Relaxed surfaces of Li2BeC3 (Pmma)

Miller indices refer to the conventional cell with roughly a = 7.1 Å, b = 2.7 Å, c = 4.9 Å. A slab's termination, or an adsorbate's site, needn't be the most stable one. Unless it was free, the lattice is the bulk crystal's, which may come from another functional.

A (100) slab (8 Be, 24 C and 16 Li atoms), relaxed in r2SCAN:
48
Lattice="4.981 0 0 0 5.3276 0 0 0 28.1103" pbc="T T F"
Li 2.495 0.074 7.081
Li 4.888 3.632 7.111
C 0.639 0.012 8.203
C 4.208 0.025 8.527
Be 1.599 1.386 8.554
Be 1.623 3.978 8.575
C 3.41 4.011 8.65
C 3.41 1.338 8.689
C 4.17 2.66 8.771
C 0.61 2.68 8.995
Li 2.706 0.014 10.385
Li 4.971 1.342 10.434
Li 2.285 2.658 10.378
Li 0.007 4.026 10.436
C 4.373 0.012 11.964
C 0.819 0.013 12.168
Be 3.378 1.343 12.248
Be 3.377 4.006 12.238
C 1.598 1.345 12.27
C 0.817 2.676 12.348
C 1.599 4.008 12.257
C 4.371 2.676 12.547
Li 2.684 2.676 14.033
Li 4.978 4.019 14.047
Li 2.297 0.012 14.077
Li 0.003 1.355 14.064
C 0.61 0.012 15.563
C 4.164 0.012 15.762
C 3.383 4.009 15.84
Be 1.604 1.342 15.872
C 3.382 1.344 15.853
C 4.162 2.677 15.942
Be 1.603 4.007 15.862
C 0.608 2.676 16.146
Li 4.974 1.362 17.675
Li 2.275 2.678 17.725
Li 0.01 4.006 17.676
Li 2.696 5.321 17.732
C 4.371 0.016 19.116
C 0.811 5.324 19.339
C 1.57 4.002 19.421
C 1.571 1.348 19.461
Be 3.358 1.314 19.535
C 0.773 2.689 19.583
Be 3.382 4.05 19.556
C 4.342 2.675 19.907
Li 0.093 0.968 21
Li 2.486 2.738 21.029

A (100) slab (4 Be, 12 C and 8 Li atoms), relaxed in r2SCAN with the first 12 atoms held:
24
Lattice="2.6638 0 0 0 4.981 0 0 0 26.354" pbc="T T F"
C 0 0.609 10.543
Be 1.332 1.62 10.543
C 1.332 3.366 10.543
C 0 4.151 10.543
Li 1.332 0 12.299
Li 0 2.49 12.299
C 0 0.83 14.055
C 1.332 1.615 14.055
Be 1.332 3.361 14.055
C 0 4.372 14.055
Li 1.332 0 15.811
Li 0 2.49 15.811
Be 1.332 3.321 6.753
C 0 0.857 7.031
C 0 4.431 7.031
C 1.332 1.617 7.096
Li 0 2.604 8.604
Li 1.332 0.066 8.689
C 0 0.621 17.526
C 0 4.161 17.517
Be 1.332 1.62 17.578
C 1.332 3.368 17.567
Li 1.332 4.947 19.108
Li 0 2.563 19.272

A (100) slab (16 Be, 48 C and 32 Li atoms), relaxed in r2SCAN:
96
Lattice="4.981 0 0 0 10.6551 0 0 0 28.1103" pbc="T T F"
Li 4.862 6.371 7.09
Li 2.528 7.904 7.115
Li 0.005 9.4 7.148
Li 2.673 0.192 7.159
Be 1.812 3.981 8.278
Be 1.672 6.396 8.622
C 0.712 7.845 8.606
Be 1.632 1.608 8.675
C 3.43 6.589 8.731
C 4.243 7.929 8.703
Be 1.65 9.326 8.675
C 3.45 9.335 8.695
C 0.715 0.137 8.76
C 4.237 0.088 8.758
C 3.43 1.421 8.775
C 4.145 2.774 8.764
C 0.544 3.088 8.845
C 3.362 3.999 8.763
C 4.144 5.217 8.792
C 0.556 4.921 8.855
Li 2.417 0.067 10.363
Li 2.638 7.936 10.396
Li 4.979 1.343 10.532
Li 2.373 5.24 10.511
Li 0.038 6.634 10.482
Li 0.024 9.363 10.46
Li 2.542 2.709 10.573
Li 4.98 4.034 10.738
C 4.355 7.986 11.981
C 4.337 2.652 12.179
Be 3.36 6.655 12.249
C 0.801 7.988 12.182
C 1.586 9.315 12.246
Be 3.35 9.317 12.215
C 1.587 1.322 12.284
Be 3.354 1.302 12.283
C 0.805 2.649 12.283
C 1.59 3.989 12.317
Be 3.359 4.003 12.347
C 1.588 6.656 12.267
C 0.802 10.642 12.309
C 0.802 5.332 12.355
C 4.351 5.339 12.516
C 4.356 10.63 12.46
Li 0.004 1.343 14.038
Li 2.448 7.977 14.023
Li 4.968 9.292 14.023
Li 2.49 10.649 14.033
Li 2.533 2.649 14.087
Li 0.013 3.964 14.087
Li 2.491 5.321 14.077
Li 4.977 6.671 14.072
C 0.63 0.011 15.594
C 0.625 5.302 15.65
C 4.179 0.005 15.756
C 3.393 1.329 15.843
C 4.179 5.314 15.802
Be 1.627 6.63 15.827
C 3.394 6.65 15.826
C 4.176 7.977 15.827
Be 1.622 9.33 15.763
C 3.39 9.317 15.793
Be 1.621 1.328 15.862
C 4.18 2.661 15.929
Be 1.631 3.989 15.896
C 3.395 3.987 15.864
C 0.644 7.979 15.932
C 0.626 2.659 16.129
Li 0.001 9.362 17.372
Li 2.439 8.037 17.537
Li 4.943 1.306 17.628
Li 0.002 6.671 17.578
Li 2.608 10.567 17.599
Li 2.343 2.608 17.714
Li 4.957 4.036 17.65
Li 2.564 5.394 17.747
C 1.551 6.749 19.336
C 0.836 8.102 19.346
C 4.437 8.415 19.265
C 1.619 9.326 19.347
C 4.425 10.248 19.255
C 0.837 10.544 19.318
C 1.551 1.262 19.379
C 0.738 2.601 19.408
C 1.531 4.007 19.415
Be 3.331 3.999 19.435
C 0.744 5.415 19.352
C 4.266 5.464 19.35
Be 3.349 6.935 19.436
Be 3.309 1.069 19.488
C 4.269 2.517 19.505
Be 3.169 9.309 19.832
Li 0.119 1.043 21.02
Li 2.453 2.577 20.995
Li 4.976 4.073 20.962
Li 2.308 5.52 20.951
